Relaxed point defects in AuAgGa2Te2Se2 (C2)

Each is one defect in a periodic cell, named by the atoms that it adds and removes. Nearby atoms may have rearranged, and its site needn't be the most stable one. Unless it was free, the lattice is the bulk crystal's, which may come from another functional.

One interstitial Au atom (Ag6Au7Ga12Se12Te12, charge +1), loosely relaxed in r2SCAN+rVV10:
49
Lattice="-8.8129 5.7585 -4.3296 -8.8129 -5.7585 -4.3296 -8.496 0 8.6106" pbc="T T T"
Au -13.36 0.018 -4.512
Ga -17.502 0.183 -4.514
Te -10.989 1.454 -4.424
Te -15.393 1.704 -4.384
Te -11.123 -4.078 -4.331
Ga -8.851 0.03 -4.308
Se -17.644 -1.2 -2.46
Ag -6.534 -2.471 -2.344
Se -8.885 -1.298 -2.273
Ag -10.762 3.197 -2.325
Se -13.203 4.333 -2.322
Ga -10.963 -2.596 -2.211
Ag -15.324 -2.543 -2.153
Ga -15.301 3.055 -2.157
Se -8.528 4.553 -2.152
Se -12.971 -1.248 -2.102
Ga -6.56 3.101 -2.147
Se -4.082 -1.442 -1.816
Au -17.536 -3.162 -0.418
Au -12.701 5.562 -0.193
Te -10.815 -4.081 -0.053
Au -8.862 0.147 -0.064
Te -15.289 1.397 -0.147
Te -19.599 1.55 -0.053
Te -11.02 1.643 -0.053
Ga -21.745 0.025 0
Ga -13.085 0.018 -0.023
Te -6.533 1.539 -0.029
Te -15.082 -4.304 0.052
Au -17.603 -0.301 0.091
Ga -4.379 0.089 0.091
Ag -19.38 -2.737 1.806
Ag -14.979 3.156 1.879
Se -21.749 -1.432 1.971
Se -17.343 4.413 2.02
Ga -14.975 -2.706 2.125
Ag -10.839 -2.416 2.132
Se -13.135 -1.144 2.133
Ga -19.328 2.989 2.088
Ga -10.799 3.057 2.102
Se -8.44 -1.259 2.239
Se -12.761 4.486 2.248
Se -17.082 -1.425 2.336
Au -17.455 -5.556 4.119
Te -11.064 1.196 4.114
Te -15.062 -4.263 4.233
Ga -8.635 -0.011 4.307
Te -15.298 1.679 4.266
Au -13.624 -0.124 4.992

Se in place of one Ag atom (Ag5Au6Ga12Se13Te12, charge +1), relaxed in r2SCAN+rVV10:
48
Lattice="-8.8129 5.7585 -4.3296 -8.8129 -5.7585 -4.3296 -8.496 0 8.6106" pbc="T T T"
Au -18.05 -0.102 -7.858
Te -11.099 1.345 -4.721
Te -10.973 -4.128 -4.468
Te -15.398 1.66 -4.446
Ga -17.473 0.039 -4.248
Ga -8.706 0.13 -4.082
Au -13.703 -0.081 -3.524
Se -11.151 3.592 -3.313
Ag -6.498 -2.599 -2.573
Ag -15.321 -2.418 -2.49
Se -13.265 4.472 -2.289
Ga -10.711 -2.748 -2.238
Ga -15.248 2.902 -2.164
Se -8.755 -1.277 -2.119
Se -17.574 -1.126 -2.129
Ga -6.255 3.141 -2.141
Se -12.797 -1.519 -1.772
Se -8.398 4.192 -1.723
Te -10.893 -4.435 -0.242
Te -19.672 1.622 -0.222
Te -10.986 1.751 -0.209
Te -15.325 -4.066 -0.14
Ga -21.758 -0.011 -0.064
Ga -4.303 0.027 -0.117
Te -15.301 1.257 -0.135
Te -6.452 1.458 -0.142
Ga -12.965 0.08 0.135
Au -8.96 0.169 0.28
Au -13.483 5.705 0.459
Au -17.981 0.028 0.944
Ag -10.625 -2.575 1.701
Ag -15.258 3.238 1.719
Ag -19.425 -2.482 1.768
Ga -19.52 3.17 1.888
Ga -10.617 3.093 1.985
Se -17.528 4.541 2.025
Ga -14.944 -2.767 2.127
Se -12.955 -1.34 2.141
Se -21.668 -1.145 2.085
Se -8.351 -1.334 2.266
Se -12.787 4.234 2.336
Se -17.017 -1.46 2.63
Te -15.196 -4.487 4.105
Te -10.708 1.49 4.066
Au -13.156 0.276 4.216
Te -15.252 1.844 4.25
Ga -8.579 0.023 4.291
Se -12.735 -1.27 6.432

Se in place of one Ga atom (Ag6Au6Ga11Se13Te12, charge +1), loosely relaxed in r2SCAN+rVV10:
48
Lattice="-8.8129 5.7585 -4.3296 -8.8129 -5.7585 -4.3296 -8.496 0 8.6106" pbc="T T T"
Se -13.258 -1.355 -6.491
Te -11.075 1.403 -4.377
Ga -17.539 -0.061 -4.335
Te -15.456 1.589 -4.346
Te -11.186 -4.033 -4.218
Au -13.429 -0.103 -4.097
Ag -14.998 -2.771 -2.437
Se -17.435 -1.511 -2.361
Ag -6.44 -2.519 -2.286
Ag -10.667 3.093 -2.284
Se -13.107 4.323 -2.333
Ga -15.177 3.009 -2.199
Ga -6.498 3.048 -2.117
Se -8.474 4.495 -2.104
Ga -10.794 -2.764 -1.976
Se -21.5 -1.135 -1.968
Se -12.829 -1.368 -1.926
Se -8.829 -1.438 -1.87
Au -17.728 0.34 -0.644
Te -6.674 1.308 -0.18
Au -0.33 0.107 -0.065
Te -15.282 1.455 -0.101
Te -10.941 -4.464 0.002
Te -15.451 -4.064 0.032
Ga -4.411 0.048 0.017
Te -19.827 1.727 0.048
Ga -21.846 0.049 0.127
Ga -13.128 0.001 0.063
Te -11.123 1.708 0.098
Au -9.299 -0.165 0.302
Ag -14.869 3.452 1.707
Ag -10.601 -2.62 1.982
Se -17.033 -1.154 2
Ag -19.285 -2.502 2.086
Se -13.004 -1.387 2.077
Se -17.385 4.368 2.111
Ga -15.077 -2.667 2.216
Ga -19.486 3.124 2.208
Ga -10.783 3.107 2.263
Se -8.351 -1.314 2.399
Au -4.594 0.078 4.089
Te -15.155 1.858 4.136
Se -17.267 0.046 4.171
Au -13.165 0.192 4.178
Te -15.206 -4.274 4.261
Te -10.772 1.497 4.33
Ga -8.642 -0.003 4.431
Se -12.654 -1.221 6.561

Se in place of one Au atom (Ag6Au5Ga12Se13Te12, charge +1), loosely relaxed in r2SCAN+rVV10:
48
Lattice="-8.8129 5.7585 -4.3296 -8.8129 -5.7585 -4.3296 -8.496 0 8.6106" pbc="T T T"
Se -17.489 0.37 -7.839
Se -13.346 -1.224 -6.468
Te -11.032 1.479 -4.497
Te -15.433 1.623 -4.465
Te -10.94 -4.191 -4.383
Ga -8.861 0.076 -4.258
Ga -17.514 0.032 -4.217
Au -13.38 0.12 -3.821
Au -22.375 0.005 -3.627
Ag -15.284 -2.465 -2.434
Ag -11.175 3.149 -2.354
Ag -6.442 -2.327 -2.316
Ga -15.22 3.022 -2.281
Ga -10.747 -2.724 -2.179
Se -8.818 -1.241 -2.211
Ga -6.449 3.041 -2.216
Se -13.342 4.569 -2.201
Se -17.53 -1.199 -2.121
Se -12.839 -1.461 -1.947
Se -8.616 4.146 -1.731
Te -10.962 -4.508 -0.27
Te -15.175 1.418 -0.192
Te -15.43 -4.163 -0.143
Te -6.319 1.491 -0.13
Te -19.659 1.631 -0.083
Te -10.845 1.598 -0.076
Ga -21.644 -0.076 0.033
Ga -4.265 -0.139 -0.026
Ga -12.976 0.03 -0.015
Au -8.659 0.142 0.248
Au -17.551 0.118 0.359
Ag -10.818 -2.795 1.808
Ag -15.285 3.293 1.761
Ag -19.62 -2.566 1.897
Ga -15.213 -2.675 1.983
Se -13.101 -1.421 1.953
Se -17.544 4.57 1.982
Ga -19.469 3.118 2.053
Ga -10.619 3.059 2.066
Se -8.511 -1.49 2.202
Se -17.23 -1.384 2.371
Se -12.769 4.219 2.421
Au -13.205 0.409 3.712
Te -10.774 1.457 4.127
Te -14.905 -4.12 4.218
Ga -8.685 -0.107 4.197
Te -15.352 1.769 4.181
Se -12.601 -1.192 6.463

Se in place of one Au atom (Ag6Au5Ga12Se13Te12, charge -1), loosely relaxed in r2SCAN+rVV10:
48
Lattice="-8.8129 5.7585 -4.3296 -8.8129 -5.7585 -4.3296 -8.496 0 8.6106" pbc="T T T"
Te -10.977 -4.159 -4.569
Te -11.042 1.33 -4.615
Te -15.4 1.694 -4.487
Ga -8.784 0.117 -4.244
Ga -17.432 0.066 -4.115
Au -22.222 0.091 -3.766
Au -13.628 -0.06 -3.693
Se -9.455 5.329 -3.133
Ag -11.166 3.327 -2.803
Ag -6.516 -2.567 -2.664
Ag -15.258 -2.491 -2.587
Ga -10.714 -2.799 -2.357
Ga -15.222 3.124 -2.288
Se -8.785 -1.277 -2.231
Se -13.337 4.625 -2.198
Ga -6.264 3.109 -2.15
Se -17.52 -1.215 -2.03
Se -12.789 -1.501 -1.89
Se -4.117 -1.481 -1.911
Se -8.4 3.992 -1.382
Te -10.84 -4.412 -0.265
Te -15.268 1.394 -0.295
Te -15.318 -4.028 -0.177
Te -6.454 1.372 -0.215
Te -19.678 1.709 -0.174
Te -10.956 1.782 -0.239
Ga -4.252 0.048 0.024
Ga -21.77 0.107 -0.026
Ga -13.002 0.121 -0.026
Au -8.993 0.065 0.176
Au -17.93 -0.092 0.58
Ag -10.892 -2.552 1.689
Ag -19.482 -2.486 1.67
Ag -15.186 3.23 1.705
Ga -14.931 -2.666 2.046
Ga -19.286 3.083 2.029
Ga -10.633 3.076 2.026
Se -17.415 4.614 1.993
Se -21.709 -1.135 2.082
Se -13.054 -1.121 2.072
Se -8.499 -1.379 2.219
Se -17.048 -1.415 2.448
Se -12.742 4.313 2.383
Te -15.198 -4.412 3.972
Te -10.802 1.383 4.023
Ga -8.581 0.041 4.228
Te -15.24 1.806 4.208
Au -13.395 0.082 4.945

Te in place of one Ag atom (Ag5Au6Ga12Se12Te13, charge +3), relaxed in r2SCAN+rVV10:
48
Lattice="-8.8129 5.7585 -4.3296 -8.8129 -5.7585 -4.3296 -8.496 0 8.6106" pbc="T T T"
Au -17.909 -0.038 -8.102
Se -16.926 -1.381 -6.17
Te -11.077 -4.146 -4.384
Te -15.371 1.639 -4.416
Au -13.421 -0.164 -4.253
Ga -17.469 0.113 -4.175
Te -11.082 1.618 -4.244
Ga -8.79 0.075 -4.139
Au -22.497 -0.001 -3.562
Ag -6.303 -2.507 -2.366
Ag -15.154 -2.425 -2.319
Te -10.76 3.835 -2.344
Ga -10.799 -2.776 -2.154
Se -8.75 -1.414 -2.227
Ga -6.15 2.865 -2.161
Ga -15.298 2.987 -2.211
Se -13.424 4.589 -2.225
Se -12.77 -1.334 -2.07
Se -17.479 -1.192 -2.119
Te -10.976 -4.536 -0.2
Au -8.837 0.234 -0.248
Te -15.336 1.339 -0.184
Te -15.489 -4.11 -0.071
Ga -13.137 -0.025 -0.041
Ga -4.376 -0.014 -0.045
Te -6.458 1.5 0.005
Te -19.798 1.701 0.024
Te -11.015 1.665 -0.026
Ga -21.808 0.006 0.062
Au -17.859 -0.006 0.413
Ag -15.197 3.298 1.671
Ag -19.323 -2.737 1.82
Ag -10.58 -2.779 1.876
Se -13.04 -1.564 1.878
Se -21.574 -1.37 2.087
Se -8.436 -1.311 2.123
Ga -10.601 3.123 2.117
Ga -19.525 3.206 2.14
Se -17.491 4.517 2.071
Ga -15.201 -2.758 2.156
Se -17.166 -1.315 2.442
Se -12.76 4.269 2.481
Au -13.298 0.329 3.487
Te -10.814 1.374 4.042
Ga -8.683 -0.109 4.236
Te -15.321 1.791 4.194
Te -15.226 -4.367 4.291
Se -12.646 -1.106 6.462

Te in place of one Ag atom (Ag5Au6Ga12Se12Te13, charge +1), loosely relaxed in r2SCAN+rVV10:
48
Lattice="-8.8129 5.7585 -4.3296 -8.8129 -5.7585 -4.3296 -8.496 0 8.6106" pbc="T T T"
Au -17.933 -0.041 -7.907
Se -13.154 -1.157 -6.424
Te -11.084 1.353 -4.677
Te -10.928 -4.082 -4.482
Te -15.421 1.689 -4.368
Ga -17.467 0.032 -4.253
Ga -8.702 0.135 -4.097
Au -13.656 -0.068 -3.623
Te -11.257 3.82 -3.163
Ag -6.452 -2.597 -2.453
Ag -15.323 -2.476 -2.467
Ga -10.718 -2.74 -2.227
Se -8.737 -1.294 -2.141
Se -17.534 -1.172 -2.148
Ga -15.414 2.945 -2.083
Ga -6.198 3.081 -2.118
Se -13.6 4.612 -2.077
Se -12.814 -1.515 -1.835
Se -8.309 4.212 -1.749
Te -10.914 -4.488 -0.275
Ga -4.128 -0.135 -0.181
Te -19.638 1.568 -0.2
Te -11.048 1.759 -0.169
Te -15.368 -4.106 -0.085
Au -8.787 0.463 -0.131
Te -15.341 1.237 -0.097
Te -6.277 1.415 -0.108
Ga -21.721 -0.025 0.033
Ga -13.01 0.03 0.089
Au -13.589 5.608 0.6
Au -17.894 -0.041 0.851
Ag -10.653 -2.674 1.729
Ag -19.44 -2.442 1.748
Ag -15.25 3.291 1.684
Ga -19.51 3.136 1.878
Ga -10.592 3.065 2.021
Se -17.537 4.53 2.034
Se -12.977 -1.424 2.076
Ga -15.005 -2.795 2.156
Se -8.474 -1.272 2.183
Se -12.753 4.203 2.463
Se -17.029 -1.473 2.641
Au -13.196 0.331 3.938
Te -10.725 1.485 4.096
Te -15.141 -4.463 4.193
Te -15.26 1.869 4.245
Ga -8.628 -0.03 4.265
Se -12.693 -1.254 6.285

Te in place of one Ag atom (Ag5Au6Ga12Se12Te13, charge +2, atomic moments summing to 0.7 μB), loosely relaxed in r2SCAN+rVV10:
48
Lattice="-8.8129 5.7585 -4.3296 -8.8129 -5.7585 -4.3296 -8.496 0 8.6106" pbc="T T T"
Se -16.751 -1 -6.187
Te -11.312 -3.957 -4.312
Au -13.405 -0.183 -4.294
Te -15.345 1.683 -4.318
Ga -8.849 0.05 -4.155
Te -11.111 1.561 -4.193
Ga -17.427 0.117 -4.058
Au -22.353 -0.028 -3.725
Te -10.334 4.025 -2.744
Ag -6.287 -2.605 -2.4
Ag -15.086 -2.536 -2.289
Se -8.742 -1.416 -2.213
Ga -10.802 -2.719 -2.065
Se -17.464 -1.329 -2.096
Ga -15.2 3.066 -2.129
Se -13.274 4.551 -2.149
Se -12.802 -1.291 -2.001
Ga -6.262 2.945 -2.026
Au -9.055 0.211 -0.221
Te -15.365 1.333 -0.173
Te -10.929 -4.514 -0.142
Te -11.121 1.786 -0.111
Te -15.445 -4.135 0
Ga -13.12 0.047 0.034
Te -6.605 1.432 0.025
Te -19.848 1.643 0.026
Ga -21.903 0.019 0.076
Ga -4.47 -0.022 0.061
Au -17.913 -0.122 0.259
Ag -19.236 -2.652 1.837
Ag -14.94 3.085 1.828
Ag -10.6 -2.746 1.929
Se -17.426 4.222 1.921
Se -13.008 -1.477 1.963
Se -21.587 -1.4 2.08
Se -8.406 -1.306 2.14
Ga -10.629 3.003 2.126
Ga -15.112 -2.746 2.208
Ga -19.624 3.091 2.167
Se -17.084 -1.266 2.4
Se -12.707 4.323 2.473
Au -13.332 0.331 3.687
Te -10.819 1.354 4.148
Te -15.328 -4.411 4.233
Ga -8.658 -0.107 4.232
Te -15.368 1.789 4.332
Se -12.669 -1.123 6.544
Au -9.158 0.015 8.163

Te in place of one Ga atom (Ag6Au6Ga11Se12Te13, charge +1), loosely relaxed in r2SCAN+rVV10:
48
Lattice="-8.8129 5.7585 -4.3296 -8.8129 -5.7585 -4.3296 -8.496 0 8.6106" pbc="T T T"
Se -13.203 -1.256 -6.442
Te -11.074 1.392 -4.436
Te -15.447 1.595 -4.378
Te -11.192 -4.039 -4.253
Ga -17.525 -0.047 -4.34
Au -13.495 -0.157 -3.947
Ag -15.055 -2.808 -2.494
Ag -6.543 -2.505 -2.356
Se -17.428 -1.502 -2.368
Ag -10.659 3.097 -2.346
Se -13.112 4.331 -2.322
Ga -15.165 2.991 -2.214
Ga -6.387 3.089 -2.159
Se -8.437 4.451 -2.077
Ga -10.841 -2.786 -1.988
Se -4.202 -1.257 -2.042
Se -12.886 -1.418 -1.867
Se -21.497 -1.197 -1.91
Se -8.917 -1.41 -1.784
Au -17.769 0.327 -0.653
Te -6.679 1.305 -0.268
Te -15.309 1.458 -0.106
Te -10.945 -4.494 -0.009
Te -15.352 -4.138 -0.019
Ga -4.428 0.047 0.025
Te -11.113 1.698 0.043
Te -19.822 1.783 -0.024
Ga -13.147 0.024 0.094
Au -0.364 0.045 0.112
Ga -21.823 0.098 0.142
Au -9.32 -0.165 0.507
Ag -14.929 3.633 1.483
Ag -10.663 -2.546 1.875
Se -17.004 -1.22 1.933
Ga -15.057 -2.709 2.144
Ag -19.303 -2.503 2.055
Se -13.037 -1.341 2.113
Se -17.421 4.44 2.146
Ga -19.485 3.143 2.15
Ga -10.759 3.086 2.218
Se -8.354 -1.366 2.476
Te -14.999 2.045 4.037
Te -15.219 -4.293 4.209
Au -4.542 -0.11 4.264
Te -17.084 0.023 4.287
Au -13.185 0.155 4.3
Te -10.761 1.503 4.303
Ga -8.627 0.044 4.457

Te in place of one Au atom (Ag6Au5Ga12Se12Te13, charge +1), loosely relaxed in r2SCAN+rVV10:
48
Lattice="-8.8129 5.7585 -4.3296 -8.8129 -5.7585 -4.3296 -8.496 0 8.6106" pbc="T T T"
Te -17.513 0.29 -7.809
Se -13.362 -1.179 -6.468
Te -11.048 1.45 -4.51
Te -15.428 1.641 -4.469
Te -11.069 -4.107 -4.432
Ga -17.498 0.044 -4.16
Ga -8.84 0.101 -4.233
Au -13.43 0.103 -3.747
Au -22.414 -0.026 -3.608
Ag -15.258 -2.435 -2.51
Ag -11.155 3.134 -2.39
Ag -6.414 -2.329 -2.349
Ga -15.202 3.02 -2.263
Ga -10.742 -2.741 -2.185
Se -8.798 -1.264 -2.215
Ga -6.421 3.028 -2.193
Se -13.316 4.556 -2.218
Se -17.511 -1.199 -2.066
Se -12.816 -1.46 -1.902
Se -8.599 4.043 -1.573
Te -10.959 -4.532 -0.28
Te -15.408 -4.147 -0.195
Te -15.224 1.376 -0.208
Te -6.373 1.455 -0.137
Te -10.872 1.608 -0.086
Te -19.646 1.663 -0.109
Ga -21.624 -0.059 0.019
Ga -4.306 -0.121 -0.034
Ga -12.994 0.056 0.01
Au -8.734 0.082 0.205
Au -17.691 0.018 0.475
Ag -15.258 3.307 1.696
Ag -10.81 -2.777 1.759
Ag -19.603 -2.461 1.832
Ga -15.155 -2.671 1.937
Se -17.536 4.564 1.94
Se -13.07 -1.392 1.972
Ga -19.474 3.123 2.06
Ga -10.591 3.055 2.051
Se -8.495 -1.486 2.194
Se -17.174 -1.422 2.438
Se -12.748 4.198 2.432
Au -13.211 0.426 3.772
Te -10.761 1.48 4.127
Te -14.833 -4.092 4.166
Ga -8.682 -0.083 4.172
Te -15.361 1.818 4.174
Se -12.593 -1.17 6.452

Te in place of one Au atom (Ag6Au5Ga12Se12Te13, charge +3), loosely relaxed in r2SCAN+rVV10:
48
Lattice="-8.8129 5.7585 -4.3296 -8.8129 -5.7585 -4.3296 -8.496 0 8.6106" pbc="T T T"
Se -13.26 -1.287 -6.433
Te -10.999 -4.238 -4.433
Te -11.076 1.499 -4.407
Te -15.4 1.703 -4.413
Ga -8.849 0.097 -4.201
Te -9.182 5.053 -4.204
Ga -17.521 0.208 -4.06
Au -13.438 0.029 -3.964
Au -22.517 -0.018 -3.595
Ag -15.205 -2.306 -2.549
Ag -6.499 -2.443 -2.436
Ag -10.844 3.34 -2.394
Se -8.789 -1.213 -2.151
Ga -15.05 3.042 -2.208
Se -13.175 4.58 -2.2
Ga -10.669 -2.737 -2.147
Se -17.535 -1.171 -2.064
Ga -6.401 3.023 -2.09
Se -12.749 -1.416 -2.016
Se -8.463 4.341 -1.57
Te -15.294 1.271 -0.277
Te -10.991 -4.464 -0.22
Te -15.379 -4.05 -0.163
Te -19.805 1.609 -0.15
Te -6.499 1.432 -0.055
Te -10.939 1.668 -0.109
Ga -4.403 -0.078 -0.024
Ga -13.035 0.024 -0.003
Ga -21.807 -0.083 0.06
Au -8.977 0.011 0.375
Au -17.976 -0.096 0.569
Ag -15.115 3.148 1.652
Se -17.553 4.301 1.741
Ag -10.753 -2.638 1.76
Ag -19.47 -2.491 1.808
Se -13.057 -1.385 2.031
Ga -19.701 3.011 2.027
Ga -15.087 -2.757 2.09
Ga -10.632 3.105 2.055
Se -8.404 -1.501 2.298
Se -12.796 4.228 2.435
Se -17.113 -1.402 2.483
Au -13.29 0.335 3.935
Ga -8.645 0.076 4.118
Te -10.814 1.464 4.094
Te -15.168 -4.36 4.239
Te -15.391 1.856 4.246
Se -12.72 -1.18 6.424

Te in place of one Au atom (Ag6Au5Ga12Se12Te13, charge -1), loosely relaxed in r2SCAN+rVV10:
48
Lattice="-8.8129 5.7585 -4.3296 -8.8129 -5.7585 -4.3296 -8.496 0 8.6106" pbc="T T T"
Au -13.426 0.312 -4.793
Te -11.235 -3.188 -4.447
Te -10.966 1.455 -4.387
Ga -17.599 -0.167 -4.287
Te -15.63 1.557 -4.158
Ga -8.762 0.009 -4.133
Se -17.454 -1.654 -2.353
Ag -6.627 -2.895 -2.307
Ag -10.611 3.087 -2.201
Se -13.328 4.016 -2.241
Ag -14.745 -2.593 -2.15
Ga -10.77 -2.47 -2.014
Se -8.684 -1.207 -2.033
Se -8.301 4.374 -1.957
Se -12.736 -1.007 -1.918
Ga -15.424 2.89 -1.924
Ga -6.353 2.968 -1.942
Au -17.828 -0.028 -0.472
Te -10.95 -4.412 -0.205
Ga -4.349 -0.516 -0.045
Ga -21.97 -0.029 -0.033
Au -8.731 0.549 -0.038
Te -19.844 1.54 0.013
Te -15.493 -4.053 0.078
Te -15.411 1.289 0.135
Te -6.202 1.383 0.121
Ga -13.145 -0.021 0.207
Te -11.088 1.657 0.152
Te -1.87 -0.035 0.444
Ag -18.988 -2.11 1.508
Se -17.446 4.387 1.913
Ag -10.6 -2.812 1.968
Se -21.661 -1.413 1.952
Se -12.973 -1.529 2.127
Ga -19.459 3.057 2.092
Ag -15.039 3.224 2.072
Se -8.472 -1.318 2.194
Se -12.774 4.561 2.221
Ga -10.868 3.066 2.302
Ga -15.085 -2.795 2.357
Se -16.792 -1.063 2.361
Au -4.648 0.266 3.629
Au -13.191 0.128 4.066
Te -15.444 -4.576 4.21
Ga -8.662 -0.084 4.246
Te -10.801 1.44 4.349
Te -15.238 1.704 4.432
Se -12.816 -1.56 6.393

Te in place of one Au atom (Ag6Au5Ga12Se12Te13, charge +2, atomic moments summing to 0.7 μB), relaxed in r2SCAN+rVV10:
48
Lattice="-8.8129 5.7585 -4.3296 -8.8129 -5.7585 -4.3296 -8.496 0 8.6106" pbc="T T T"
Se -13.256 -1.262 -6.437
Te -11.094 1.379 -4.461
Te -11.003 -4.213 -4.404
Te -15.4 1.688 -4.429
Ga -8.832 0.085 -4.175
Te -9.286 5.039 -4.156
Ga -17.509 0.182 -4.101
Au -13.525 -0.092 -3.911
Au -22.539 -0.038 -3.578
Ag -6.404 -2.439 -2.453
Ag -15.283 -2.291 -2.535
Ag -11.032 3.284 -2.512
Ga -15.115 3.031 -2.215
Ga -10.64 -2.74 -2.139
Se -8.736 -1.239 -2.135
Se -17.561 -1.127 -2.05
Ga -6.399 3.071 -2.067
Se -13.255 4.599 -2.147
Se -12.755 -1.487 -1.977
Se -8.518 4.24 -1.537
Te -15.279 1.265 -0.282
Te -10.983 -4.472 -0.226
Te -15.408 -4.037 -0.152
Ga -12.996 0.051 -0.057
Te -6.45 1.451 -0.052
Te -19.765 1.606 -0.128
Te -10.928 1.693 -0.141
Ga -4.383 -0.092 0.009
Ga -21.798 -0.044 0.051
Au -8.892 0.091 0.311
Au -17.975 -0.073 0.714
Ag -15.105 3.142 1.647
Ag -10.683 -2.7 1.791
Ag -19.455 -2.487 1.824
Se -17.542 4.289 1.769
Se -12.981 -1.381 1.96
Ga -10.613 3.1 2.042
Ga -15.01 -2.75 2.097
Ga -19.679 2.996 2.063
Se -8.423 -1.442 2.28
Se -12.777 4.229 2.447
Se -17.061 -1.443 2.537
Au -13.375 0.488 3.612
Te -10.84 1.474 4.096
Te -15.125 -4.317 4.205
Ga -8.673 0.075 4.164
Te -15.438 1.915 4.272
Se -12.654 -1.157 6.471

Ag in place of one Se atom (Ag7Au6Ga12Se11Te12, charge +1), loosely relaxed in r2SCAN+rVV10:
48
Lattice="-8.8129 5.7585 -4.3296 -8.8129 -5.7585 -4.3296 -8.496 0 8.6106" pbc="T T T"
Au -13.526 0.512 -4.83
Ga -17.642 0.037 -4.369
Te -11.007 1.37 -4.363
Te -15.705 1.895 -4.38
Te -11.169 -4.005 -4.326
Ga -8.891 -0.275 -4.068
Ag -15.035 -2.726 -2.43
Ag -6.075 -2.57 -2.359
Se -17.479 -1.439 -2.421
Ag -10.765 3.249 -2.424
Ga -10.864 -2.51 -2.188
Se -12.934 -1.19 -2.196
Se -13.106 4.494 -2.153
Ga -6.5 3.006 -2.091
Ga -15.052 3.064 -2.132
Se -8.485 4.469 -2.029
Ag -8.697 -1.19 -1.697
Au -17.705 0.34 -0.639
Te -10.996 -4.293 -0.213
Ga -13.16 -0.086 -0.082
Te -6.677 1.234 -0.127
Te -15.266 1.44 -0.093
Te -11.095 1.607 -0.088
Te -15.438 -4.067 0.009
Ga -21.843 0.068 0.024
Te -19.802 1.734 0.013
Ga -4.352 0.032 0.082
Au -13.388 -5.706 0.24
Au -0.341 0.081 0.158
Au -9.396 -0.121 0.854
Ag -10.664 -2.636 1.895
Ag -19.291 -2.489 1.945
Se -13.072 -1.427 1.944
Se -21.787 -1.365 2.013
Ag -15.041 3.155 2.035
Ga -10.753 3.024 2.133
Ga -15.214 -2.622 2.169
Se -17.379 4.433 2.198
Se -17.11 -1.137 2.298
Ga -19.422 3.063 2.254
Se -12.77 4.449 2.309
Se -8.353 -1.474 2.632
Au -13.315 0.393 3.673
Te -15.216 -4.244 4.225
Te -10.86 1.47 4.247
Te -15.473 1.642 4.364
Ga -8.668 0.047 4.524
Se -12.482 -1.143 6.603

Ag in place of one Se atom (Ag7Au6Ga12Se11Te12, charge -1), loosely relaxed in r2SCAN+rVV10:
48
Lattice="-8.8129 5.7585 -4.3296 -8.8129 -5.7585 -4.3296 -8.496 0 8.6106" pbc="T T T"
Au -18.223 0.062 -7.861
Se -13.231 -1.341 -6.433
Te -15.614 1.887 -4.635
Au -13.283 0.689 -4.532
Te -10.694 1.294 -4.396
Ga -17.513 0.046 -4.299
Te -11.151 -3.882 -4.117
Au -22.316 -0.126 -3.539
Ag -10.962 3.277 -2.559
Ag -14.97 -2.819 -2.534
Se -17.344 -1.46 -2.357
Ga -15.139 3.097 -2.379
Ga -6.385 2.976 -2.252
Se -13.231 4.571 -2.278
Se -12.947 -1.225 -2.062
Se -4.044 -1.336 -1.963
Ag -8.524 -1.173 -1.855
Se -8.478 4.252 -1.863
Ga -10.749 -2.379 -1.613
Au -17.686 0.327 -0.616
Te -6.678 1.211 -0.315
Te -11.056 -4.654 -0.15
Te -15.288 1.563 -0.241
Te -15.303 -4.25 -0.108
Te -11.134 1.659 -0.095
Ga -13.228 -0.024 -0.018
Ga -4.307 0.123 -0.003
Te -19.779 1.716 0.035
Ga -21.797 0.041 0.177
Au -9.688 -0.485 0.496
Ag -15.179 3.441 1.727
Ag -10.999 -2.814 1.844
Ag -19.289 -2.593 2.042
Se -13.168 -1.329 2.046
Ga -15.187 -2.759 2.064
Se -17.028 -1.223 2.098
Ga -10.611 2.993 2.1
Se -17.474 4.616 2.193
Ga -19.315 3.04 2.253
Se -8.512 -1.555 2.43
Se -12.649 4.246 2.632
Te -15.161 1.792 4.065
Te -15.231 -4.391 4.165
Te -10.688 1.466 4.222
Ga -16.771 -0.365 4.389
Ga -8.611 -0.073 4.359
Au -13.089 0.152 4.478
Ag -14.782 -1.984 5.407

Ag in place of one Te atom (Ag7Au6Ga12Se12Te11, charge +1), loosely relaxed in r2SCAN+rVV10:
48
Lattice="-8.8129 5.7585 -4.3296 -8.8129 -5.7585 -4.3296 -8.496 0 8.6106" pbc="T T T"
Au -18.068 0.016 -8.069
Se -13.525 -1.152 -6.482
Te -11.122 -4.064 -4.449
Te -15.377 1.635 -4.386
Te -10.83 1.555 -4.443
Ga -17.452 -0.032 -4.346
Au -13.174 0.288 -3.89
Au -22.051 0.095 -3.745
Ag -15.333 -2.562 -2.457
Ag -6.52 -2.558 -2.393
Ga -6.501 2.964 -2.434
Ag -11.204 3.271 -2.364
Se -13.371 4.631 -2.253
Ga -10.832 -2.669 -2.249
Se -17.585 -1.216 -2.185
Se -8.824 -1.232 -2.229
Ga -15.269 3.108 -2.214
Se -12.922 -1.386 -1.994
Se -8.612 4.183 -1.953
Te -10.842 -4.375 -0.205
Te -15.35 1.399 -0.162
Te -6.495 1.48 -0.247
Te -15.28 -4.144 -0.103
Ga -4.368 -0.014 -0.091
Ga -13.107 0.098 -0.052
Te -19.723 1.598 -0.091
Ga -21.844 0.037 0.038
Te -10.993 1.649 -0.045
Au -8.832 0.098 0.109
Au -17.821 -0.125 0.48
Ag -15.193 3.221 1.839
Ag -10.761 -2.639 1.893
Se -13.174 -1.437 1.883
Ag -19.63 -2.173 1.984
Ga -19.491 3.099 2.047
Ga -15.202 -2.816 2.14
Ga -10.683 3.042 2.118
Se -17.478 4.488 2.119
Se -8.51 -1.324 2.28
Se -17.101 -1.365 2.519
Se -12.847 4.224 2.471
Au -12.429 -0.133 3.815
Ag -14.746 1.465 4.113
Te -15.243 -4.394 4.195
Te -10.593 1.633 4.342
Ga -8.531 -0.044 4.356
Ga -17.008 0.267 4.406
Se -12.695 -1.276 6.429
